Relaxed structures from a DFT study of Mo at the Σ11 (113)[1-10] symmetric tilt grain boundary in fcc Rh

They can include metastable forms and reference structures, such as a clean host or a free molecule. Learned potentials proposed many of the starting structures, and made any amorphous part.

A periodic cell (MoRh107), relaxed in r2SCAN:
108
Lattice="11.4019 0 0 0 11.4019 0 0 0 11.4019" pbc="T T T"
Rh 0.001 -0.001 -0.001
Rh 3.799 0.001 0.001
Mo 7.602 0 0
Rh 1.899 1.899 0.001
Rh 5.712 1.888 -0.001
Rh 9.49 1.889 0
Rh 0.017 3.818 0
Rh 3.782 3.818 0
Rh 7.601 3.801 0.001
Rh 1.9 5.7 0
Rh 5.702 5.7 0
Rh 9.499 5.701 0
Rh 0.017 7.583 0.001
Rh 3.782 7.583 0
Rh 7.6 7.601 0
Rh 1.9 9.502 0
Rh 5.711 9.514 0
Rh 9.489 9.513 0.001
Rh 1.9 -0.001 1.899
Rh 5.711 0 1.889
Rh 9.49 -0.001 1.889
Rh 3.803 1.9 1.9
Rh 7.601 1.889 1.889
Rh 11.399 1.9 1.901
Rh 1.9 3.799 1.904
Rh 5.7 3.798 1.901
Rh 9.501 3.798 1.901
Rh 3.802 5.7 1.904
Rh 7.601 5.701 1.899
Rh 11.4 5.701 1.904
Rh 1.9 7.603 1.904
Rh 5.7 7.604 1.901
Rh 9.501 7.604 1.901
Rh 3.803 9.501 1.901
Rh 7.601 9.512 1.889
Rh 11.399 9.501 1.901
Rh 0.017 0 3.818
Rh 3.783 0 3.818
Rh 7.6 0 3.802
Rh 1.9 1.903 3.799
Rh 5.7 1.9 3.798
Rh 9.501 1.9 3.799
Rh 3.802 3.799 3.8
Rh 7.6 3.818 3.818
Rh 11.4 3.799 3.799
Rh 1.9 5.701 3.802
Rh 5.697 5.701 3.799
Rh 9.505 5.7 3.799
Rh 3.802 7.602 3.799
Rh 7.601 7.583 3.819
Rh 11.4 7.602 3.8
Rh 1.9 9.498 3.799
Rh 5.701 9.501 3.798
Rh 9.501 9.502 3.799
Rh 1.9 0 5.701
Rh 5.702 0 5.701
Rh 9.5 0 5.701
Rh 3.801 1.903 5.701
Rh 7.601 1.899 5.701
Rh 11.4 1.904 5.701
Rh 1.899 3.802 5.701
Rh 5.697 3.799 5.701
Rh 9.505 3.799 5.701
Rh 0.001 5.701 5.701
Rh 3.799 5.701 5.701
Rh 7.601 5.701 5.701
Rh 1.9 7.599 5.701
Rh 5.697 7.602 5.701
Rh 9.504 7.603 5.701
Rh 3.802 9.498 5.701
Rh 7.6 9.502 5.701
Rh 11.4 9.498 5.701
Rh 0.017 0 7.584
Rh 3.783 -0.001 7.584
Rh 7.601 0 7.601
Rh 1.9 1.904 7.603
Rh 5.7 1.9 7.604
Rh 9.501 1.901 7.604
Rh 3.802 3.799 7.603
Rh 7.6 3.818 7.584
Rh 11.4 3.799 7.603
Rh 1.9 5.701 7.6
Rh 5.697 5.701 7.603
Rh 9.504 5.701 7.604
Rh 3.802 7.603 7.603
Rh 7.601 7.584 7.584
Rh 11.4 7.603 7.603
Rh 1.9 9.498 7.603
Rh 5.7 9.502 7.603
Rh 9.501 9.501 7.604
Rh 1.9 0 9.503
Rh 5.711 0 9.513
Rh 9.49 0 9.512
Rh 3.803 1.9 9.502
Rh 7.6 1.889 9.513
Rh 11.399 1.901 9.502
Rh 1.9 3.799 9.498
Rh 5.7 3.798 9.501
Rh 9.501 3.798 9.502
Rh 3.801 5.701 9.498
Rh 7.6 5.701 9.504
Rh 11.399 5.701 9.498
Rh 1.9 7.603 9.498
Rh 5.7 7.604 9.502
Rh 9.501 7.604 9.502
Rh 3.803 9.502 9.501
Rh 7.6 9.513 9.513
Rh 11.399 9.501 9.502

A periodic cell (MoRh108), relaxed in r2SCAN:
109
Lattice="11.4019 0 0 0 11.4019 0 0 0 11.4019" pbc="T T T"
Rh 0.031 0.005 0.039
Rh 3.765 0.006 0.035
Mo 1.893 1.355 1.905
Rh 7.597 1.923 1.904
Rh 4.126 1.988 1.904
Rh 11.066 1.991 1.903
Rh 1.897 3.927 1.905
Rh 5.752 3.903 1.905
Rh 9.443 3.904 1.903
Rh 3.806 5.719 1.902
Rh 7.598 5.717 1.904
Rh 11.389 5.719 1.906
Rh 1.897 7.625 1.904
Rh 5.739 7.555 1.904
Rh 9.458 7.556 1.905
Rh 4.016 9.407 1.904
Rh 11.18 9.411 1.906
Rh 7.598 9.499 1.904
Rh 1.9 10.56 1.903
Rh 5.739 11.389 1.905
Rh 9.456 11.391 1.903
Rh 0.029 0.006 3.772
Rh 3.764 0.006 3.771
Rh 7.598 0.006 3.817
Rh 3.812 3.821 3.819
Rh 7.598 3.82 3.818
Rh 11.384 3.818 3.819
Rh 1.897 5.72 3.814
Rh 5.709 5.717 3.824
Rh 9.486 5.717 3.826
Rh 3.809 7.6 3.817
Rh 7.598 7.606 3.813
Rh 11.387 7.601 3.816
Rh 5.72 9.504 3.826
Rh 9.476 9.505 3.827
Rh 5.738 1.915 3.856
Rh 9.458 1.914 3.858
Rh 1.895 9.41 4.023
Rh 1.898 1.99 4.135
Rh 5.704 0.001 5.711
Rh 9.491 0 5.712
Rh 3.85 1.914 5.746
Rh 7.598 1.906 5.716
Rh 11.344 1.915 5.746
Rh 5.71 3.819 5.717
Rh 9.485 3.819 5.717
Rh 3.816 5.717 5.717
Rh 7.598 5.715 5.717
Rh 11.378 5.718 5.717
Rh 1.897 7.556 5.745
Rh 5.707 7.613 5.714
Rh 9.489 7.612 5.714
Rh 3.819 9.504 5.727
Rh 7.598 9.511 5.704
Rh 11.376 9.505 5.727
Rh 1.897 11.39 5.746
Rh 1.897 3.903 5.76
Rh 3.81 0.007 7.605
Rh 7.598 0.004 7.605
Rh 11.386 0.006 7.605
Rh 1.897 1.922 7.605
Rh 5.71 1.907 7.605
Rh 9.487 1.905 7.606
Rh 3.812 3.819 7.605
Rh 7.598 3.805 7.606
Rh 11.384 3.821 7.605
Rh 1.897 5.717 7.605
Rh 5.71 5.715 7.605
Rh 9.485 5.715 7.605
Rh 3.806 7.605 7.605
Rh 7.598 7.625 7.605
Rh 11.39 7.608 7.605
Rh 1.897 9.499 7.605
Rh 5.696 9.512 7.604
Rh 9.499 9.512 7.605
Rh 5.705 0 9.498
Rh 9.492 0.001 9.5
Rh 3.851 1.914 9.464
Rh 7.598 1.906 9.493
Rh 11.346 1.916 9.465
Rh 5.71 3.819 9.493
Rh 9.486 3.818 9.493
Rh 1.896 3.903 9.45
Rh 3.817 5.717 9.493
Rh 7.598 5.715 9.493
Rh 11.379 5.719 9.493
Rh 1.897 7.556 9.466
Rh 5.707 7.612 9.495
Rh 9.489 7.614 9.496
Rh 3.821 9.504 9.482
Rh 7.598 9.511 9.506
Rh 11.377 9.504 9.483
Rh 1.897 11.391 9.463
Rh 1.898 1.99 11.076
Rh 1.898 9.411 11.186
Rh 7.598 0.006 11.393
Rh 5.737 1.915 11.352
Rh 9.456 1.915 11.353
Rh 3.812 3.819 11.392
Rh 7.597 3.821 11.392
Rh 11.383 3.82 11.39
Rh 1.898 5.718 11.397
Rh 5.709 5.718 11.385
Rh 9.487 5.718 11.386
Rh 3.809 7.601 11.394
Rh 7.598 7.606 11.397
Rh 11.387 7.601 11.394
Rh 5.72 9.504 11.383
Rh 9.476 9.505 11.385

A periodic cell (MoRh167), relaxed in r2SCAN with the first 21 atoms held:
168
Lattice="9.4061 4.4566 0 0 8.9132 0 0 0 27.7499" pbc="T T T"
Rh 1.344 3.24 0
Rh 4.031 3.24 0
Rh 6.719 3.24 0
Rh 0 7.696 0
Rh 2.687 7.696 0
Rh 5.375 7.696 0
Rh 8.062 7.696 0
Rh 0 1.211 1.266
Rh 1.344 5.667 1.266
Rh 4.031 5.668 1.266
Rh 6.719 5.668 1.266
Rh 2.687 10.124 1.266
Rh 5.375 10.124 1.266
Rh 8.062 10.124 1.266
Rh 0 1.211 26.484
Rh 1.344 5.667 26.484
Rh 4.031 5.668 26.484
Rh 6.719 5.668 26.484
Rh 2.687 10.124 26.484
Rh 5.375 10.124 26.484
Rh 8.062 10.124 26.484
Rh 2.686 3.65 2.326
Rh 5.375 3.651 2.328
Rh 1.342 8.107 2.325
Rh 4.028 8.107 2.324
Rh 6.715 8.108 2.328
Rh 9.404 8.107 2.326
Rh 8.062 12.563 2.324
Rh 1.343 1.629 3.507
Rh 0 6.087 3.507
Rh 2.686 6.087 3.507
Rh 5.373 6.086 3.505
Rh 8.062 6.087 3.506
Rh 4.029 10.543 3.506
Rh 6.719 10.543 3.505
Rh 1.342 4.053 4.645
Rh 4.029 4.054 4.645
Rh 6.717 4.054 4.642
Rh 0 8.511 4.645
Rh 2.685 8.511 4.645
Rh 5.374 8.511 4.641
Rh 8.062 8.511 4.645
Rh 2.686 2.029 5.791
Rh 1.341 6.488 5.794
Rh 4.028 6.487 5.789
Rh 6.715 6.488 5.789
Rh 9.402 6.485 5.792
Rh 5.373 10.944 5.789
Rh 8.061 10.943 5.789
Rh 2.688 4.463 6.937
Rh 5.373 4.462 6.937
Rh 8.049 4.461 6.919
Rh 1.342 8.924 6.943
Rh 4.041 8.917 6.919
Rh 6.716 8.918 6.938
Rh 9.403 8.919 6.938
Rh 1.343 2.439 8.08
Rh 4.03 2.438 8.085
Rh 0 6.902 8.082
Rh 2.686 6.901 8.082
Rh 5.376 6.898 8.086
Rh 8.062 6.894 8.084
Rh 6.716 11.355 8.086
Rh 0.008 0.419 9.245
Rh 1.342 4.855 9.221
Rh 4.033 4.889 9.222
Rh 6.72 4.874 9.231
Rh 2.675 9.332 9.245
Rh 5.369 9.331 9.231
Rh 8.056 9.346 9.222
Rh 0.002 2.828 10.367
Rh 2.681 2.827 10.367
Rh 5.374 2.842 10.371
Rh 1.342 7.306 10.37
Rh 4.027 7.298 10.368
Rh 6.716 7.299 10.37
Rh 8.063 11.755 10.368
Rh 8.076 5.278 11.547
Rh 4.013 9.735 11.548
Mo 1.341 0.818 11.579
Rh 0.011 5.274 11.554
Rh 2.673 5.274 11.554
Rh 5.346 5.277 11.552
Rh 6.744 9.734 11.552
Rh 1.341 3.231 12.601
Rh 4.027 3.258 12.611
Rh 6.717 3.257 12.608
Rh 0.004 7.727 12.603
Rh 2.677 7.727 12.603
Rh 5.371 7.714 12.608
Rh 8.06 7.715 12.61
Rh 0.005 1.234 13.864
Rh 1.34 5.714 13.888
Rh 4.037 5.655 13.888
Rh 6.717 5.682 13.877
Rh 2.675 10.147 13.863
Rh 5.368 10.138 13.877
Rh 8.047 10.111 13.888
Rh 4.029 3.249 15.143
Rh 1.341 3.263 15.144
Rh 6.716 3.254 15.139
Rh 2.689 7.713 15.139
Rh 5.371 7.711 15.139
Rh 8.058 7.705 15.142
Rh 9.397 12.169 15.139
Rh 1.342 0.82 16.197
Rh 2.686 5.274 16.197
Rh 5.374 5.274 16.206
Rh 8.053 5.268 16.213
Rh 4.037 9.725 16.214
Rh 6.716 9.731 16.206
Rh 9.405 9.731 16.197
Rh 2.686 2.834 17.382
Rh 5.374 2.836 17.384
Rh 1.342 7.293 17.381
Rh 4.029 7.291 17.383
Rh 6.715 7.293 17.384
Rh 9.404 7.291 17.383
Rh 8.061 11.748 17.383
Rh 1.342 4.868 18.523
Rh 4.028 4.866 18.523
Rh 6.716 4.867 18.525
Rh 9.405 4.866 18.522
Rh 2.685 9.323 18.522
Rh 5.374 9.324 18.525
Rh 8.062 9.323 18.523
Rh 1.343 2.437 19.667
Rh 4.029 2.436 19.667
Rh 0 6.894 19.667
Rh 2.686 6.894 19.667
Rh 5.373 6.894 19.669
Rh 8.062 6.893 19.667
Rh 6.718 11.35 19.669
Rh 2.686 4.461 20.814
Rh 5.375 4.461 20.812
Rh 8.062 4.46 20.815
Rh 1.342 8.918 20.814
Rh 4.028 8.917 20.815
Rh 6.715 8.917 20.812
Rh 9.404 8.918 20.813
Rh 2.685 2.028 21.96
Rh 1.341 6.484 21.959
Rh 4.028 6.484 21.96
Rh 6.716 6.485 21.96
Rh 9.404 6.484 21.96
Rh 5.372 10.941 21.96
Rh 8.06 10.94 21.959
Rh 1.342 4.054 23.105
Rh 4.029 4.054 23.105
Rh 6.717 4.054 23.104
Rh 2.686 8.511 23.105
Rh 5.374 8.511 23.104
Rh 8.061 8.51 23.105
Rh 9.404 12.967 23.105
Rh 1.342 1.629 24.244
Rh 2.686 6.086 24.244
Rh 5.373 6.086 24.243
Rh 8.061 6.086 24.244
Rh 4.03 10.542 24.244
Rh 6.717 10.543 24.243
Rh 9.405 10.542 24.244
Rh 2.685 3.649 25.425
Rh 5.373 3.649 25.425
Rh 1.341 8.105 25.425
Rh 4.029 8.105 25.425
Rh 6.716 8.105 25.425
Rh 9.404 8.105 25.425
Rh 8.06 12.562 25.425

A periodic cell (MoRh167), relaxed in r2SCAN with the first 21 atoms held:
168
Lattice="9.4061 4.4566 0 0 8.9132 0 0 0 27.7499" pbc="T T T"
Rh 1.344 3.24 0
Rh 4.031 3.24 0
Rh 6.719 3.24 0
Rh 0 7.696 0
Rh 2.687 7.696 0
Rh 5.375 7.696 0
Rh 8.062 7.696 0
Rh 0 1.211 1.266
Rh 1.344 5.667 1.266
Rh 4.031 5.668 1.266
Rh 6.719 5.668 1.266
Rh 2.687 10.124 1.266
Rh 5.375 10.124 1.266
Rh 8.062 10.124 1.266
Rh 0 1.211 26.484
Rh 1.344 5.667 26.484
Rh 4.031 5.668 26.484
Rh 6.719 5.668 26.484
Rh 2.687 10.124 26.484
Rh 5.375 10.124 26.484
Rh 8.062 10.124 26.484
Rh 2.686 3.651 2.325
Rh 5.373 3.651 2.325
Rh 1.342 8.106 2.327
Rh 4.029 8.106 2.325
Rh 6.717 8.108 2.325
Rh 9.404 8.108 2.325
Rh 8.06 12.562 2.325
Rh 1.343 1.631 3.506
Rh 2.688 6.086 3.507
Rh 5.377 6.087 3.509
Rh 8.062 6.086 3.505
Rh 4.029 10.543 3.505
Rh 6.714 10.544 3.509
Rh 9.405 10.543 3.508
Rh 1.342 4.054 4.645
Rh 4.029 4.053 4.644
Rh 6.719 4.053 4.643
Rh 0 8.511 4.646
Rh 2.685 8.511 4.645
Rh 5.372 8.51 4.643
Rh 8.062 8.51 4.644
Rh 0 2.031 5.79
Rh 2.683 2.03 5.79
Rh 1.341 6.486 5.791
Rh 4.028 6.486 5.79
Rh 6.715 6.485 5.785
Rh 5.374 10.942 5.785
Rh 8.061 10.943 5.79
Rh 2.687 4.461 6.939
Rh 5.374 4.463 6.935
Rh 8.062 4.462 6.935
Rh 1.342 8.921 6.941
Rh 4.028 8.919 6.935
Rh 6.717 8.92 6.935
Rh 9.404 8.917 6.939
Rh 1.343 2.443 8.089
Rh 4.045 2.435 8.062
Rh 2.688 6.894 8.083
Rh 5.375 6.892 8.083
Rh 8.047 6.892 8.062
Rh 6.717 11.349 8.082
Rh 9.404 11.351 8.083
Rh 0.001 0.42 9.23
Rh 1.342 4.871 9.225
Rh 4.026 4.87 9.232
Rh 6.714 4.875 9.228
Rh 2.683 9.333 9.23
Rh 5.376 9.331 9.229
Rh 8.064 9.326 9.232
Rh 0.012 2.838 10.389
Rh 2.671 2.838 10.388
Rh 5.367 2.843 10.367
Rh 1.342 7.273 10.359
Rh 4.033 7.315 10.355
Rh 6.722 7.3 10.367
Rh 8.056 11.772 10.355
Rh 8.06 5.273 11.544
Rh 4.03 9.73 11.544
Rh 6.721 9.733 11.55
Rh 1.342 0.836 11.574
Rh 0.006 5.259 11.566
Rh 2.678 5.258 11.566
Rh 5.37 5.276 11.55
Rh 4.016 3.246 12.614
Mo 1.341 3.258 12.616
Rh 6.737 3.256 12.609
Rh 0.002 7.71 12.605
Rh 2.679 7.71 12.605
Rh 5.351 7.713 12.608
Rh 8.071 7.703 12.614
Rh 1.34 5.681 13.867
Rh 4.029 5.681 13.879
Rh 6.709 5.688 13.875
Rh 9.38 5.686 13.865
Rh 2.706 10.144 13.865
Rh 5.377 10.144 13.874
Rh 8.057 10.137 13.879
Rh 1.34 3.28 15.103
Rh 4.027 3.261 15.147
Rh 6.721 3.259 15.142
Rh 2.681 7.715 15.147
Rh 5.366 7.716 15.142
Rh 8.059 7.718 15.147
Rh 9.405 12.172 15.147
Rh 1.342 0.827 16.195
Rh 2.685 5.273 16.206
Rh 5.374 5.278 16.201
Rh 8.065 5.281 16.203
Rh 4.025 9.737 16.203
Rh 6.716 9.734 16.201
Rh 9.405 9.73 16.206
Rh 2.688 2.834 17.395
Rh 5.374 2.839 17.38
Rh 1.341 7.295 17.385
Rh 4.027 7.296 17.384
Rh 6.714 7.296 17.38
Rh 9.401 7.29 17.396
Rh 8.061 11.752 17.384
Rh 1.342 4.868 18.524
Rh 4.03 4.87 18.522
Rh 6.716 4.87 18.524
Rh 9.405 4.869 18.521
Rh 2.685 9.326 18.521
Rh 5.374 9.327 18.524
Rh 8.06 9.327 18.522
Rh 1.342 2.439 19.669
Rh 4.032 2.44 19.669
Rh 2.687 6.895 19.669
Rh 5.373 6.896 19.668
Rh 8.059 6.896 19.669
Rh 6.718 11.353 19.668
Rh 9.404 11.352 19.669
Rh 2.686 4.462 20.815
Rh 5.373 4.463 20.814
Rh 8.061 4.462 20.814
Rh 1.342 8.919 20.812
Rh 4.029 8.919 20.814
Rh 6.716 8.92 20.814
Rh 9.404 8.919 20.815
Rh 2.684 2.029 21.961
Rh 1.341 6.486 21.96
Rh 4.029 6.486 21.96
Rh 6.718 6.487 21.957
Rh 9.404 6.486 21.961
Rh 5.371 10.944 21.957
Rh 8.059 10.943 21.96
Rh 1.342 4.055 23.105
Rh 4.03 4.056 23.105
Rh 6.717 4.056 23.104
Rh 2.686 8.512 23.104
Rh 5.373 8.512 23.105
Rh 8.061 8.512 23.105
Rh 9.404 12.969 23.104
Rh 1.342 1.63 24.244
Rh 2.686 6.087 24.244
Rh 5.373 6.087 24.244
Rh 8.06 6.087 24.244
Rh 4.031 10.543 24.244
Rh 6.717 10.543 24.244
Rh 9.405 10.543 24.244
Rh 2.686 3.649 25.425
Rh 5.373 3.649 25.425
Rh 1.341 8.106 25.424
Rh 4.029 8.106 25.425
Rh 6.716 8.106 25.425
Rh 9.403 8.106 25.425
Rh 8.06 12.562 25.425

A periodic cell (MoRh167), relaxed in r2SCAN with the first 21 atoms held:
168
Lattice="9.4061 4.4566 0 0 8.9132 0 0 0 27.7499" pbc="T T T"
Rh 1.344 3.24 0
Rh 4.031 3.24 0
Rh 6.719 3.24 0
Rh 0 7.696 0
Rh 2.687 7.696 0
Rh 5.375 7.696 0
Rh 8.062 7.696 0
Rh 0 1.211 1.266
Rh 1.344 5.667 1.266
Rh 4.031 5.668 1.266
Rh 6.719 5.668 1.266
Rh 2.687 10.124 1.266
Rh 5.375 10.124 1.266
Rh 8.062 10.124 1.266
Rh 0 1.211 26.484
Rh 1.344 5.667 26.484
Rh 4.031 5.668 26.484
Rh 6.719 5.668 26.484
Rh 2.687 10.124 26.484
Rh 5.375 10.124 26.484
Rh 8.062 10.124 26.484
Rh -0.001 3.65 2.324
Rh 2.686 3.649 2.325
Rh 5.373 3.65 2.324
Rh 1.343 8.106 2.326
Rh 4.029 8.107 2.325
Rh 6.716 8.105 2.323
Rh 8.062 12.562 2.323
Rh 1.344 1.629 3.505
Rh 0 6.085 3.506
Rh 2.687 6.084 3.507
Rh 5.374 6.085 3.506
Rh 8.061 6.085 3.504
Rh 4.03 10.543 3.505
Rh 6.719 10.542 3.504
Rh 1.342 4.051 4.646
Rh 4.031 4.051 4.646
Rh 6.719 4.052 4.644
Rh 0.001 8.508 4.644
Rh 2.687 8.51 4.65
Rh 5.373 8.509 4.644
Rh 8.061 8.509 4.644
Rh 2.686 2.032 5.793
Rh 1.341 6.484 5.792
Rh 4.031 6.484 5.792
Rh 6.717 6.482 5.79
Rh 9.395 6.482 5.772
Rh 5.383 10.939 5.772
Rh 8.061 10.938 5.79
Rh 0.002 4.461 6.941
Rh 2.687 4.457 6.934
Rh 5.372 4.461 6.941
Rh 8.06 4.464 6.938
Rh 1.346 8.922 6.939
Rh 4.028 8.922 6.94
Rh 6.72 8.92 6.938
Rh 1.351 2.437 8.098
Rh 4.025 2.437 8.098
Rh 2.688 6.869 8.074
Rh 5.381 6.912 8.074
Rh 8.065 6.895 8.082
Rh 6.718 11.351 8.082
Rh 9.401 11.369 8.074
Rh 0 0.412 9.229
Rh 1.355 4.853 9.24
Rh 4.019 4.852 9.24
Rh 6.717 4.869 9.229
Rh 2.687 9.342 9.243
Rh 5.375 9.326 9.229
Rh 8.063 9.325 9.229
Rh 0.018 2.834 10.365
Mo 2.688 2.839 10.388
Rh 5.356 2.834 10.365
Rh 1.352 7.293 10.371
Rh 4.022 7.293 10.371
Rh 6.692 7.289 10.367
Rh 8.088 11.746 10.367
Rh 1.353 0.831 11.547
Rh 2.687 5.26 11.546
Rh 5.377 5.267 11.547
Rh 8.066 5.265 11.547
Rh 4.022 9.743 11.547
Rh 6.715 9.721 11.547
Rh 9.404 9.723 11.547
Rh 6.723 3.245 12.603
Rh 1.326 3.259 12.607
Rh 4.046 3.259 12.607
Rh 2.686 7.734 12.625
Rh 5.377 7.685 12.619
Rh 8.055 7.701 12.603
Rh 9.401 12.142 12.619
Rh 1.343 5.675 13.875
Rh 4.027 5.675 13.876
Rh 6.714 5.676 13.875
Rh 9.402 5.678 13.875
Rh 2.685 10.138 13.877
Rh 5.374 10.135 13.876
Rh 8.062 10.132 13.874
Rh 6.716 3.251 15.141
Rh 2.685 7.703 15.148
Rh 5.373 7.709 15.146
Rh 8.062 7.708 15.141
Rh 9.404 12.166 15.146
Rh 1.348 3.247 15.153
Rh 4.023 3.246 15.153
Rh 1.343 0.812 16.204
Rh 0 5.268 16.202
Rh 2.687 5.267 16.203
Rh 5.375 5.268 16.202
Rh 8.061 5.269 16.201
Rh 4.032 9.725 16.204
Rh 6.72 9.725 16.201
Rh 2.687 2.829 17.398
Rh 5.375 2.831 17.383
Rh 1.343 7.288 17.385
Rh 4.031 7.288 17.384
Rh 6.719 7.288 17.384
Rh 9.404 7.288 17.383
Rh 8.061 11.745 17.384
Rh 1.342 4.865 18.525
Rh 4.031 4.865 18.525
Rh 6.718 4.863 18.523
Rh 9.405 4.863 18.523
Rh 2.687 9.318 18.524
Rh 5.375 9.32 18.523
Rh 8.062 9.32 18.523
Rh 1.344 2.433 19.667
Rh 4.031 2.433 19.667
Rh 2.688 6.891 19.669
Rh 5.376 6.89 19.669
Rh 8.062 6.89 19.669
Rh 6.718 11.347 19.669
Rh 9.405 11.347 19.669
Rh 2.686 4.458 20.815
Rh 5.374 4.458 20.814
Rh 8.061 4.458 20.814
Rh 1.342 8.915 20.814
Rh 4.031 8.914 20.815
Rh 6.718 8.914 20.814
Rh 9.405 8.914 20.814
Rh 2.686 2.025 21.961
Rh 1.342 6.482 21.96
Rh 4.029 6.482 21.96
Rh 6.717 6.482 21.961
Rh 9.404 6.482 21.96
Rh 5.373 10.939 21.96
Rh 8.06 10.938 21.961
Rh 1.343 4.053 23.105
Rh 4.03 4.052 23.105
Rh 6.717 4.052 23.105
Rh 2.686 8.508 23.104
Rh 5.374 8.509 23.105
Rh 8.061 8.509 23.105
Rh 9.405 12.966 23.105
Rh 1.343 1.628 24.244
Rh 2.687 6.084 24.244
Rh 5.374 6.084 24.244
Rh 8.061 6.085 24.244
Rh 4.03 10.541 24.244
Rh 6.718 10.541 24.244
Rh 9.405 10.541 24.245
Rh 2.686 3.648 25.425
Rh 5.373 3.648 25.425
Rh 1.342 8.105 25.425
Rh 4.029 8.105 25.425
Rh 6.716 8.105 25.426
Rh 9.404 8.105 25.425
Rh 8.061 12.561 25.426

A periodic cell (MoRh167), relaxed in r2SCAN with the first 21 atoms held:
168
Lattice="9.4061 4.4566 0 0 8.9132 0 0 0 27.7499" pbc="T T T"
Rh 1.344 3.24 0
Rh 4.031 3.24 0
Rh 6.719 3.24 0
Rh 0 7.696 0
Rh 2.687 7.696 0
Rh 5.375 7.696 0
Rh 8.062 7.696 0
Rh 0 1.211 1.266
Rh 1.344 5.667 1.266
Rh 4.031 5.668 1.266
Rh 6.719 5.668 1.266
Rh 2.687 10.124 1.266
Rh 5.375 10.124 1.266
Rh 8.062 10.124 1.266
Rh 0 1.211 26.484
Rh 1.344 5.667 26.484
Rh 4.031 5.668 26.484
Rh 6.719 5.668 26.484
Rh 2.687 10.124 26.484
Rh 5.375 10.124 26.484
Rh 8.062 10.124 26.484
Rh 2.686 3.651 2.325
Rh 5.373 3.65 2.324
Rh 1.341 8.107 2.325
Rh 4.03 8.107 2.325
Rh 6.717 8.107 2.326
Rh 9.405 8.107 2.324
Rh 8.06 12.564 2.326
Rh 1.343 1.63 3.505
Rh 2.687 6.086 3.507
Rh 5.375 6.086 3.506
Rh 8.061 6.088 3.506
Rh 4.03 10.543 3.505
Rh 6.718 10.544 3.506
Rh 9.405 10.543 3.506
Rh 1.342 4.054 4.645
Rh 4.03 4.054 4.645
Rh 6.719 4.055 4.647
Rh 0 8.51 4.643
Rh 2.686 8.511 4.643
Rh 5.373 8.51 4.643
Rh 8.059 8.511 4.646
Rh 2.685 2.029 5.789
Rh 1.342 6.486 5.79
Rh 4.028 6.487 5.79
Rh 6.715 6.486 5.788
Rh 9.404 6.487 5.789
Rh 5.372 10.943 5.789
Rh 8.061 10.943 5.788
Rh 2.686 4.462 6.936
Rh 5.373 4.463 6.936
Rh 8.06 4.462 6.933
Rh 1.343 8.919 6.934
Rh 4.028 8.919 6.934
Rh 6.718 8.919 6.932
Rh 9.405 8.919 6.936
Rh 1.341 2.437 8.08
Rh 4.032 2.437 8.08
Rh -0.001 6.895 8.08
Rh 2.687 6.896 8.085
Rh 5.374 6.895 8.08
Rh 8.06 6.895 8.081
Rh 6.718 11.352 8.081
Rh 1.34 4.87 9.228
Rh 4.031 4.87 9.228
Rh 6.717 4.869 9.228
Rh 9.394 4.87 9.209
Rh 2.686 9.33 9.23
Rh 5.383 9.327 9.209
Rh 8.06 9.325 9.229
Rh 0.001 2.839 10.369
Rh 2.685 2.832 10.356
Rh 5.37 2.839 10.369
Rh 1.342 7.299 10.368
Rh 4.028 7.299 10.369
Rh 6.719 7.299 10.369
Rh 8.058 11.756 10.369
Rh 2.686 5.254 11.533
Rh 5.384 5.294 11.538
Rh 9.393 9.751 11.538
Rh 1.349 0.821 11.566
Rh 8.064 5.278 11.551
Rh 4.022 9.734 11.565
Rh 6.713 9.735 11.551
Rh 1.36 3.244 12.609
Rh 4.009 3.244 12.609
Rh 6.71 3.261 12.61
Rh 0 7.716 12.61
Rh 2.685 7.722 12.615
Rh 5.369 7.716 12.61
Rh 8.065 7.718 12.61
Rh 0.014 1.228 13.873
Rh 1.346 5.676 13.873
Rh 4.02 5.677 13.873
Rh 6.688 5.683 13.874
Mo 2.683 10.142 13.874
Rh 5.351 10.141 13.874
Rh 8.085 10.14 13.874
Rh 1.359 3.244 15.141
Rh 4.008 3.244 15.14
Rh 6.709 3.26 15.14
Rh -0.001 7.715 15.14
Rh 2.684 7.722 15.135
Rh 5.368 7.715 15.14
Rh 8.065 7.717 15.14
Rh 1.348 0.822 16.183
Rh 2.686 5.255 16.215
Rh 5.384 5.295 16.211
Rh 8.064 5.279 16.198
Rh 4.022 9.735 16.183
Rh 6.713 9.736 16.197
Rh 9.393 9.751 16.21
Rh 0 2.839 17.38
Rh 2.685 2.832 17.393
Rh 5.37 2.839 17.38
Rh 1.342 7.299 17.38
Rh 4.028 7.299 17.38
Rh 6.719 7.299 17.38
Rh 8.057 11.756 17.38
Rh 1.34 4.869 18.521
Rh 4.03 4.869 18.522
Rh 6.717 4.868 18.521
Rh 9.394 4.869 18.541
Rh 2.685 9.329 18.52
Rh 5.382 9.326 18.541
Rh 8.059 9.324 18.521
Rh 1.34 2.437 19.669
Rh 4.032 2.437 19.669
Rh 2.686 6.897 19.664
Rh 5.373 6.896 19.669
Rh 8.06 6.896 19.668
Rh 6.718 11.352 19.668
Rh 9.405 11.352 19.669
Rh 2.685 4.462 20.814
Rh 5.373 4.462 20.814
Rh 8.059 4.462 20.817
Rh 1.343 8.919 20.815
Rh 4.028 8.919 20.815
Rh 6.718 8.919 20.817
Rh 9.404 8.919 20.814
Rh 2.685 2.028 21.961
Rh 1.342 6.486 21.96
Rh 4.027 6.486 21.96
Rh 6.715 6.485 21.962
Rh 9.404 6.486 21.961
Rh 5.372 10.942 21.961
Rh 8.061 10.942 21.962
Rh 1.341 4.055 23.104
Rh 4.03 4.055 23.104
Rh 6.719 4.056 23.103
Rh 2.686 8.512 23.106
Rh 5.372 8.511 23.106
Rh 8.058 8.512 23.103
Rh 9.405 12.968 23.106
Rh 1.342 1.63 24.245
Rh 2.686 6.086 24.243
Rh 5.374 6.086 24.244
Rh 8.061 6.088 24.244
Rh 4.03 10.543 24.245
Rh 6.717 10.544 24.244
Rh 9.404 10.543 24.244
Rh 2.685 3.649 25.425
Rh 5.372 3.649 25.426
Rh 1.341 8.105 25.426
Rh 4.029 8.105 25.426
Rh 6.717 8.106 25.425
Rh 9.404 8.106 25.426
Rh 8.06 12.563 25.425
